Relaxed surfaces of As2Be4S (P3m1)

Miller indices refer to the conventional cell with roughly a = 3.7 Å, c = 8.8 Å. A slab's termination, or an adsorbate's site, needn't be the most stable one. Unless it was free, the lattice is the bulk crystal's, which may come from another functional.

A (11-20) slab (12 As, 24 Be and 6 S atoms), relaxed in r2SCAN+rVV10:
42
Lattice="6.3007 0 0 0 8.9722 0 0 0 22.9743" pbc="T T F"
As 4.244 5.8 6.584
As 0.031 8.817 6.786
S 2.076 2.934 7.083
Be 4.376 7.839 7.084
Be 6.211 6.534 7.18
Be 1.812 0.994 7.352
Be 3.877 3.837 7.525
Be 5.288 0.803 8.609
Be 3.268 6.411 8.645
As 1.158 5.731 8.731
Be 1.037 7.89 8.663
As 3.186 8.848 8.715
S 5.243 2.877 8.818
Be 1.035 3.524 8.811
As 4.275 5.742 10.541
Be 2.124 0.801 10.617
S 2.111 2.852 10.604
Be 4.212 3.505 10.626
Be 0.075 6.459 10.578
Be 4.2 7.873 10.613
As 0.019 8.882 10.555
Be 1.062 3.505 12.348
Be 5.274 0.801 12.357
S 5.261 2.852 12.37
As 1.125 5.742 12.433
Be 3.225 6.459 12.396
Be 1.049 7.873 12.361
As 3.17 8.882 12.419
S 2.092 2.877 14.156
Be 4.186 3.524 14.164
As 4.308 5.731 14.244
Be 0.118 6.411 14.33
Be 4.187 7.89 14.311
As 0.035 8.848 14.259
Be 2.138 0.803 14.365
Be 0.727 3.837 15.449
Be 4.962 0.994 15.622
Be 3.061 6.534 15.794
S 5.227 2.934 15.892
Be 1.226 7.839 15.891
As 3.181 8.817 16.188
As 1.094 5.8 16.39

A (01-13) slab (10 As, 20 Be and 5 S atoms), relaxed in r2SCAN+rVV10 with the first 13 atoms held:
35
Lattice="3.6377 0 0 -1.8189 13.0316 0 0 0 24.326" pbc="T T F"
Be 0 8.535 10.108
As 1.819 12.346 10.668
Be 1.819 0.563 10.879
Be 1.819 3.055 11.304
As 0 4.528 11.278
Be 1.819 5.913 11.345
S 0 9.608 12.027
Be 1.819 10.819 12.277
As 1.819 1.6 12.837
Be 0 2.847 13.048
As 1.819 6.813 13.447
Be 0 5.34 13.473
Be 0 8.197 13.514
As 1.819 12.892 6.76
Be 0 11.602 7.334
Be 1.819 0.916 7.386
S 0 5.26 7.753
As 0 9.79 8.263
Be 1.819 6.076 8.353
Be 1.819 10.989 8.859
Be 0 0.701 9.038
As 1.819 2.303 9.043
Be 0 3.699 9.083
S 1.819 7.375 9.938
S 1.819 11.855 14.118
Be 0 13.014 14.412
As 0 3.921 15.099
Be 1.819 10.246 15.291
Be 1.819 5.097 15.453
Be 1.819 7.599 15.661
As 0 9.163 15.713
Be 0 1.886 15.912
S 1.819 0.917 16.244
Be 0 7.359 17.064
As 1.819 6.257 17.382

A (01-12) slab (8 As, 16 Be and 4 S atoms), relaxed in r2SCAN+rVV10 with the first 12 atoms held:
28
Lattice="3.6377 0 0 0 10.9636 0 0 0 23.8555" pbc="T T F"
Be 1.819 5.92 10.002
Be 0 0.312 10.091
As 1.819 1.761 10.357
Be 0 3.105 10.696
As 0 9.546 11.306
Be 1.819 10.727 11.759
S 1.819 6.593 12.096
Be 0 7.73 12.58
Be 1.819 2.123 12.669
As 0 3.571 12.935
Be 1.819 4.916 13.274
As 1.819 0.393 13.884
S 1.819 3.1 7.093
Be 0 3.781 7.821
As 0 10.852 7.786
Be 1.819 9.54 7.878
Be 1.819 1.238 7.97
As 1.819 7.569 8.498
Be 0 8.716 9.188
S 0 4.818 9.62
Be 1.819 9.334 14.371
Be 0 1.499 14.497
S 0 8.348 14.649
Be 0 3.866 15.212
Be 0 6.487 15.401
As 1.819 5.409 15.699
As 0 2.206 16.639
Be 1.819 3.351 16.58

A (11-21) slab (12 As, 24 Be and 6 S atoms), relaxed in r2SCAN+rVV10 with the first 16 atoms held:
42
Lattice="6.3007 0 0 3.1504 9.1547 0 0 0 24.3958" pbc="T T F"
As 3.15 8.372 10.325
Be 2.1 0.105 10.505
S 2.1 2.113 10.912
Be 4.2 2.753 11.042
As 4.2 4.927 11.483
Be 6.301 5.619 11.623
Be 4.2 6.999 11.903
As 6.301 8.011 12.108
Be 8.401 8.898 12.288
S 5.251 1.752 12.695
Be 1.05 2.392 12.825
As 7.351 4.566 13.265
Be 3.15 5.258 13.406
Be 7.351 6.638 13.685
As 3.15 7.65 13.891
Be 5.251 8.537 14.07
S 1.983 2.814 7.515
As 4.114 5.818 7.633
Be 1.579 0.875 7.75
Be 3.786 3.662 8.095
Be 4.029 7.963 8.172
Be 6.053 6.495 8.342
As 6.396 8.707 8.424
Be 5.456 0.467 8.539
S 5.218 2.479 9.146
Be 7.289 3.149 9.313
As 7.353 5.347 9.674
Be 3.195 6.077 9.733
Be 7.316 7.484 10.139
S 2.11 1.426 14.423
Be 4.228 2.004 14.606
As 4.261 4.216 15.05
Be 6.398 4.982 15.292
Be 4.224 6.402 15.6
As 6.322 7.302 15.643
Be 0.743 2.081 15.899
Be 8.517 8.223 16.082
S 5.279 1.106 16.155
Be 3.075 4.858 16.803
Be 7.563 6.053 17.008
As 7.375 3.905 17.081
As 3.252 6.906 17.555
